Relaxed structures: Au(111) on CaF2(111) (fluorite structure)

The metal film is strained to fit the substrate, and the learned potential PET-MAD placed it. DFT then relaxed the substrate's upper half and the film's two nearest planes, with the rest of the film rigid.

The substrate's slab alone (12 Ca and 24 F atoms), relaxed in r2SCAN+rVV10:
36
Lattice="7.6596 0 0 3.8298 6.6334 0 0 0 28.9781" pbc="T T F"
F 3.834 2.212 5.5
F 7.664 2.212 5.5
F 5.749 5.528 5.5
F 9.579 5.528 5.5
Ca 1.916 1.104 6.313
Ca 5.746 1.104 6.313
Ca 3.831 4.42 6.313
Ca 7.661 4.42 6.313
F 0.002 0 7.116
F 3.832 0 7.116
F 1.917 3.316 7.116
F 5.747 3.316 7.116
F 1.916 1.105 8.659
F 5.745 1.105 8.659
F 3.83 4.422 8.659
F 7.66 4.422 8.659
Ca 0 0 9.454
Ca 3.83 0 9.454
Ca 1.915 3.317 9.454
Ca 5.745 3.317 9.454
F 3.83 2.211 10.249
F 7.66 2.213 10.25
F 5.747 5.527 10.249
F 9.573 5.527 10.25
F 0.001 0 11.793
F 3.829 0.006 11.798
F 1.922 3.315 11.8
F 5.741 3.313 11.798
Ca 3.832 2.211 12.586
Ca 7.659 2.213 12.581
Ca 5.748 5.528 12.579
Ca 9.575 5.527 12.58
F 1.905 1.105 13.37
F 5.752 1.097 13.367
F 3.838 4.431 13.37
F 7.66 4.424 13.351

The substrate's slab alone (12 Ca and 24 F atoms), relaxed in r2SCAN+rVV10:
36
Lattice="7.6596 0 0 3.8298 6.6334 0 0 0 28.9781" pbc="T T F"
F 3.834 2.212 5.5
F 7.664 2.212 5.5
F 5.749 5.528 5.5
F 9.579 5.528 5.5
Ca 1.916 1.104 6.313
Ca 5.746 1.104 6.313
Ca 3.831 4.42 6.313
Ca 7.661 4.42 6.313
F 0.002 0 7.116
F 3.832 0 7.116
F 1.917 3.316 7.116
F 5.747 3.316 7.116
F 1.916 1.105 8.659
F 5.745 1.105 8.659
F 3.83 4.422 8.659
F 7.66 4.422 8.659
Ca 0 0 9.454
Ca 3.83 0 9.454
Ca 1.915 3.317 9.454
Ca 5.745 3.317 9.454
F 3.83 2.211 10.252
F 7.66 2.211 10.252
F 5.745 5.528 10.252
F 9.574 5.528 10.252
F 1.913 3.314 11.797
F 5.743 3.314 11.797
F 3.828 6.631 11.797
F 7.658 6.631 11.797
Ca 3.825 2.21 12.597
Ca 7.655 2.21 12.597
Ca 5.74 5.526 12.597
Ca 9.57 5.526 12.597
F 1.911 1.103 13.413
F 5.741 1.103 13.413
F 3.826 4.42 13.413
F 7.656 4.42 13.413

The strained film alone (28 Au atoms), relaxed in r2SCAN+rVV10:
28
Lattice="7.6596 0 0 3.8298 6.6334 0 0 0 28.9781" pbc="T T F"
Au 6.088 0.222 15.577
Au 1.164 1.17 15.577
Au 3.9 2.117 15.577
Au 6.635 3.065 15.577
Au 9.371 4.013 15.577
Au 4.447 4.96 15.577
Au 7.182 5.908 15.577
Au 2.806 0.853 17.986
Au 5.541 1.801 17.986
Au 8.277 2.748 17.986
Au 3.353 3.696 17.986
Au 6.088 4.644 17.986
Au 8.824 5.591 17.986
Au 3.9 6.539 17.986
Au 4.459 0.524 20.326
Au 7.195 1.472 20.326
Au 2.271 2.419 20.326
Au 5.007 3.367 20.326
Au 7.742 4.315 20.326
Au 10.478 5.262 20.326
Au 5.554 6.21 20.326
Au 6.101 0.208 22.694
Au 1.177 1.156 22.694
Au 3.912 2.104 22.694
Au 6.648 3.051 22.694
Au 9.383 3.999 22.694
Au 4.46 4.947 22.694
Au 7.195 5.894 22.694
